Relaxed structures from a DFT study of these cases:
- Cu in place of one Si atom in the top plane of the Si-terminated TaSi2(10-12) surface
- Cu in place of one Si atom 0.4 Å below the Si-terminated TaSi2(10-12) surface
- Cu in place of one Si atom 1.9 Å below the Si-terminated TaSi2(10-12) surface
- Cu in place of one Si atom 4.2 Å below the Si-terminated TaSi2(10-12) surface

They can include metastable forms, forms that only their symmetry keeps from distorting, and reference structures, such as a clean host or a free molecule. Many lattices were held, and may come from another functional. Learned potentials proposed many of the starting structures, and made any amorphous part.

A slab (1 Cu, 51 Si and 24 Ta atoms), relaxed in rev-vdW-DF2 with the first 24 atoms held:
76
Lattice="9.6002 0 0 0 10.607 0 0 0 23.9" pbc="T T F"
Si 1.147 6.573 5.538
Si 5.947 6.573 5.538
Si 3.547 10.157 5.5
Si 8.347 10.157 5.5
Si 2.4 2.47 5.988
Si 7.2 2.47 5.988
Si 3.654 5.536 6.361
Si 8.454 5.536 6.361
Ta 1.2 9.047 6.38
Ta 6 9.047 6.38
Ta 0 1.433 6.81
Ta 4.8 1.433 6.81
Ta 1.2 4.425 7.24
Ta 6 4.425 7.24
Si 3.654 7.937 7.259
Si 8.454 7.937 7.259
Si 2.4 0.395 7.632
Si 7.2 0.395 7.632
Si 3.547 3.315 8.12
Si 8.347 3.315 8.12
Si 1.147 6.899 8.082
Si 5.947 6.899 8.082
Si 0 9.819 8.569
Si 4.8 9.819 8.569
Si 1.251 2.263 8.931
Si 6.052 2.262 8.93
Ta 3.585 5.786 8.98
Ta 8.388 5.785 8.971
Ta 2.388 8.769 9.409
Ta 7.189 8.767 9.411
Ta 3.598 1.164 9.823
Ta 8.399 1.164 9.829
Si 1.238 4.667 9.828
Si 6.042 4.668 9.825
Si 4.789 7.744 10.217
Si 9.591 7.748 10.219
Si 1.135 0.053 10.72
Si 5.938 0.052 10.718
Si 3.547 3.651 10.705
Si 8.35 3.653 10.69
Si 2.38 6.564 11.168
Si 7.19 6.569 11.151
Ta 6.001 2.538 11.548
Si 3.646 9.639 11.547
Si 8.449 9.645 11.549
Ta 1.203 2.54 11.551
Ta 0.004 5.551 11.991
Ta 4.801 5.57 11.974
Si 3.659 1.442 12.42
Si 8.465 1.449 12.43
Ta 1.182 8.517 12.415
Ta 5.978 8.515 12.405
Si 2.384 4.505 12.827
Si 7.179 4.512 12.778
Si 1.147 0.357 13.344
Si 3.528 7.418 13.291
Si 8.336 7.424 13.269
Si 5.949 0.355 13.354
Si 4.807 3.277 13.796
Si 9.584 3.295 13.783
Ta 3.558 9.888 14.119
Ta 8.348 9.891 14.123
Si 1.188 6.383 14.333
Si 6.015 6.433 14.299
Ta 2.402 2.265 14.496
Ta 7.192 2.3 14.479
Ta 3.654 5.267 14.917
Ta 8.361 5.272 14.892
Si 1.188 8.903 15.044
Si 5.994 8.912 15.047
Si 0.075 1.283 15.364
Si 4.841 1.298 15.354
Cu 1.291 4.307 15.741
Si 5.988 4.336 15.721
Si 3.915 7.7 15.696
Si 8.638 7.707 15.673

A slab (1 Cu, 51 Si and 24 Ta atoms), relaxed in rev-vdW-DF2 with the first 24 atoms held:
76
Lattice="9.6002 0 0 0 10.607 0 0 0 23.9" pbc="T T F"
Si 1.147 6.573 5.538
Si 5.947 6.573 5.538
Si 3.547 10.157 5.5
Si 8.347 10.157 5.5
Si 2.4 2.47 5.988
Si 7.2 2.47 5.988
Si 3.654 5.536 6.361
Si 8.454 5.536 6.361
Ta 1.2 9.047 6.38
Ta 6 9.047 6.38
Ta 0 1.433 6.81
Ta 4.8 1.433 6.81
Ta 1.2 4.425 7.24
Ta 6 4.425 7.24
Si 3.654 7.937 7.259
Si 8.454 7.937 7.259
Si 2.4 0.395 7.632
Si 7.2 0.395 7.632
Si 3.547 3.315 8.12
Si 8.347 3.315 8.12
Si 1.147 6.899 8.082
Si 5.947 6.899 8.082
Si 0 9.819 8.569
Si 4.8 9.819 8.569
Si 1.249 2.258 8.933
Si 6.049 2.261 8.933
Ta 3.584 5.787 8.98
Ta 8.389 5.784 8.977
Ta 2.388 8.77 9.407
Ta 7.185 8.771 9.405
Ta 3.6 1.162 9.825
Ta 8.4 1.163 9.818
Si 1.244 4.661 9.825
Si 6.041 4.669 9.825
Si 4.79 7.747 10.215
Si 9.59 7.746 10.211
Si 1.135 0.055 10.72
Si 5.931 0.051 10.719
Si 8.349 3.646 10.694
Si 3.552 3.653 10.714
Si 2.377 6.562 11.186
Si 7.195 6.575 11.163
Ta 1.212 2.543 11.543
Ta 6.003 2.537 11.547
Si 8.443 9.641 11.544
Si 3.646 9.638 11.557
Ta 9.597 5.535 11.976
Ta 4.809 5.576 11.982
Si 3.655 1.436 12.425
Si 8.467 1.431 12.417
Ta 1.165 8.537 12.381
Ta 5.972 8.513 12.403
Si 2.364 4.535 12.839
Si 7.169 4.516 12.779
Si 3.464 7.398 13.288
Si 8.403 7.415 13.27
Si 1.164 0.352 13.353
Si 5.963 0.359 13.351
Si 0.009 3.287 13.778
Si 4.805 3.267 13.795
Ta 3.589 9.88 14.135
Ta 8.342 9.896 14.11
Si 5.986 6.435 14.322
Cu 1.238 6.532 14.37
Ta 2.399 2.296 14.493
Ta 7.204 2.316 14.481
Ta 3.651 5.22 14.949
Ta 8.365 5.233 14.909
Si 1.173 8.917 14.999
Si 5.984 8.871 15.023
Si 0.051 1.288 15.334
Si 4.865 1.298 15.342
Si 1.211 4.442 15.577
Si 8.614 7.699 15.643
Si 5.994 4.34 15.723
Si 3.674 7.669 15.672

A slab (1 Cu, 51 Si and 24 Ta atoms), relaxed in rev-vdW-DF2 with the first 24 atoms held:
76
Lattice="9.6002 0 0 0 10.607 0 0 0 23.9" pbc="T T F"
Si 1.147 6.573 5.538
Si 5.947 6.573 5.538
Si 3.547 10.157 5.5
Si 8.347 10.157 5.5
Si 2.4 2.47 5.988
Si 7.2 2.47 5.988
Si 3.654 5.536 6.361
Si 8.454 5.536 6.361
Ta 1.2 9.047 6.38
Ta 6 9.047 6.38
Ta 0 1.433 6.81
Ta 4.8 1.433 6.81
Ta 1.2 4.425 7.24
Ta 6 4.425 7.24
Si 3.654 7.937 7.259
Si 8.454 7.937 7.259
Si 2.4 0.395 7.632
Si 7.2 0.395 7.632
Si 3.547 3.315 8.12
Si 8.347 3.315 8.12
Si 1.147 6.899 8.082
Si 5.947 6.899 8.082
Si 0 9.819 8.569
Si 4.8 9.819 8.569
Si 1.247 2.261 8.937
Si 6.051 2.263 8.929
Ta 3.588 5.787 8.976
Ta 8.388 5.786 8.974
Ta 2.388 8.767 9.41
Ta 7.188 8.772 9.405
Ta 3.594 1.162 9.819
Ta 8.399 1.165 9.837
Si 1.243 4.663 9.829
Si 6.045 4.669 9.826
Si 4.791 7.749 10.215
Si 9.589 7.745 10.215
Si 1.141 0.052 10.729
Si 5.929 0.055 10.717
Si 3.543 3.652 10.692
Si 8.351 3.654 10.698
Si 2.38 6.575 11.148
Si 7.183 6.572 11.153
Si 3.645 9.637 11.545
Si 8.444 9.628 11.542
Ta 1.208 2.538 11.566
Ta 6.009 2.54 11.552
Ta 0.005 5.565 11.976
Ta 4.802 5.567 11.965
Si 3.659 1.431 12.407
Si 8.451 1.421 12.443
Ta 1.174 8.521 12.4
Ta 5.987 8.526 12.406
Si 2.374 4.528 12.785
Si 7.18 4.52 12.786
Si 5.933 0.363 13.339
Si 3.521 7.418 13.273
Si 8.336 7.404 13.279
Si 1.143 0.349 13.421
Si 4.786 3.29 13.787
Si 9.596 3.258 13.817
Ta 3.542 9.889 14.117
Ta 8.313 9.864 14.096
Si 1.182 6.413 14.317
Si 5.973 6.419 14.283
Ta 2.437 2.329 14.448
Ta 7.153 2.321 14.465
Ta 8.393 5.238 14.932
Ta 3.593 5.264 14.911
Si 1.179 8.936 15.046
Si 5.999 8.903 15.054
Si 4.835 1.293 15.342
Cu 9.514 1.272 15.373
Si 1.171 4.287 15.715
Si 5.956 4.359 15.706
Si 3.907 7.696 15.677
Si 8.671 7.694 15.674

A slab (1 Cu, 51 Si and 24 Ta atoms), relaxed in rev-vdW-DF2 with the first 24 atoms held:
76
Lattice="9.6002 0 0 0 10.607 0 0 0 23.9" pbc="T T F"
Si 1.147 6.573 5.538
Si 5.947 6.573 5.538
Si 3.547 10.157 5.5
Si 8.347 10.157 5.5
Si 2.4 2.47 5.988
Si 7.2 2.47 5.988
Si 3.654 5.536 6.361
Si 8.454 5.536 6.361
Ta 1.2 9.047 6.38
Ta 6 9.047 6.38
Ta 0 1.433 6.81
Ta 4.8 1.433 6.81
Ta 1.2 4.425 7.24
Ta 6 4.425 7.24
Si 3.654 7.937 7.259
Si 8.454 7.937 7.259
Si 2.4 0.395 7.632
Si 7.2 0.395 7.632
Si 3.547 3.315 8.12
Si 8.347 3.315 8.12
Si 1.147 6.899 8.082
Si 5.947 6.899 8.082
Si 0 9.819 8.569
Si 4.8 9.819 8.569
Si 1.25 2.258 8.919
Si 6.05 2.265 8.934
Ta 3.594 5.786 8.978
Ta 8.385 5.787 8.975
Ta 2.388 8.766 9.409
Ta 7.186 8.773 9.407
Ta 3.593 1.162 9.823
Ta 8.4 1.164 9.837
Si 1.242 4.663 9.829
Si 6.047 4.668 9.832
Si 4.79 7.747 10.217
Si 9.578 7.75 10.216
Si 1.125 0.036 10.722
Si 5.934 0.055 10.721
Si 8.376 3.65 10.705
Si 3.541 3.658 10.707
Si 2.391 6.56 11.163
Si 7.18 6.569 11.167
Ta 1.235 2.497 11.497
Ta 6 2.55 11.547
Si 3.645 9.64 11.547
Si 8.439 9.664 11.562
Ta 0.001 5.61 11.959
Ta 4.805 5.565 11.976
Si 3.665 1.438 12.42
Ta 1.169 8.508 12.403
Ta 5.968 8.515 12.412
Si 8.474 1.494 12.452
Si 2.285 4.478 12.829
Si 7.261 4.478 12.821
Si 3.514 7.405 13.281
Si 8.311 7.413 13.306
Si 1.191 0.353 13.361
Si 5.967 0.359 13.35
Cu 9.582 3.375 13.674
Si 4.794 3.304 13.782
Ta 3.566 9.878 14.119
Ta 8.358 9.886 14.122
Si 1.158 6.428 14.334
Si 5.976 6.436 14.317
Ta 2.433 2.317 14.495
Ta 7.146 2.323 14.498
Ta 3.579 5.253 14.913
Ta 8.363 5.292 15.001
Si 1.198 8.894 15.037
Si 5.992 8.906 15.055
Si 0.02 1.468 15.185
Si 4.829 1.298 15.326
Si 1.096 4.307 15.669
Si 5.941 4.372 15.715
Si 3.878 7.684 15.683
Si 8.619 7.732 15.711

A slab (1 Cu, 51 Si and 24 Ta atoms), relaxed in rev-vdW-DF2 with the first 24 atoms held:
76
Lattice="9.6002 0 0 0 10.607 0 0 0 23.9" pbc="T T F"
Si 1.147 6.573 5.538
Si 5.947 6.573 5.538
Si 3.547 10.157 5.5
Si 8.347 10.157 5.5
Si 2.4 2.47 5.988
Si 7.2 2.47 5.988
Si 3.654 5.536 6.361
Si 8.454 5.536 6.361
Ta 1.2 9.047 6.38
Ta 6 9.047 6.38
Ta 0 1.433 6.81
Ta 4.8 1.433 6.81
Ta 1.2 4.425 7.24
Ta 6 4.425 7.24
Si 3.654 7.937 7.259
Si 8.454 7.937 7.259
Si 2.4 0.395 7.632
Si 7.2 0.395 7.632
Si 3.547 3.315 8.12
Si 8.347 3.315 8.12
Si 1.147 6.899 8.082
Si 5.947 6.899 8.082
Si 0 9.819 8.569
Si 4.8 9.819 8.569
Si 1.255 2.254 8.935
Si 6.045 2.261 8.935
Ta 3.588 5.785 8.97
Ta 8.398 5.793 8.973
Ta 7.173 8.761 9.349
Ta 2.386 8.783 9.402
Ta 3.599 1.161 9.823
Ta 8.393 1.19 9.805
Si 1.237 4.67 9.826
Si 6.057 4.671 9.828
Si 4.786 7.752 10.21
Si 9.551 7.814 10.25
Si 1.045 0.017 10.749
Si 8.356 3.648 10.698
Si 3.554 3.652 10.69
Si 6.032 0.023 10.753
Si 2.376 6.568 11.137
Si 7.185 6.61 11.139
Ta 1.218 2.532 11.544
Ta 6.007 2.535 11.541
Si 3.648 9.65 11.535
Cu 8.398 9.624 11.605
Ta -0.001 5.56 11.983
Ta 4.804 5.563 11.973
Si 3.66 1.433 12.415
Si 8.449 1.354 12.415
Ta 1.228 8.496 12.423
Ta 5.919 8.488 12.436
Si 2.381 4.513 12.781
Si 7.181 4.515 12.774
Si 8.348 7.527 13.177
Si 1.156 0.342 13.339
Si 6.003 0.333 13.339
Si 3.508 7.392 13.288
Si 4.802 3.282 13.783
Si 9.589 3.266 13.76
Ta 3.553 9.865 14.109
Si 1.175 6.431 14.305
Si 5.995 6.429 14.307
Ta 8.359 9.904 14.256
Ta 2.399 2.31 14.475
Ta 7.194 2.319 14.476
Ta 3.6 5.245 14.917
Ta 8.4 5.241 14.9
Si 1.195 8.889 15.057
Si 5.977 8.899 15.078
Si 0.067 1.302 15.329
Si 4.858 1.26 15.299
Si 8.581 7.658 15.626
Si 1.173 4.339 15.684
Si 5.975 4.348 15.697
Si 3.889 7.679 15.689
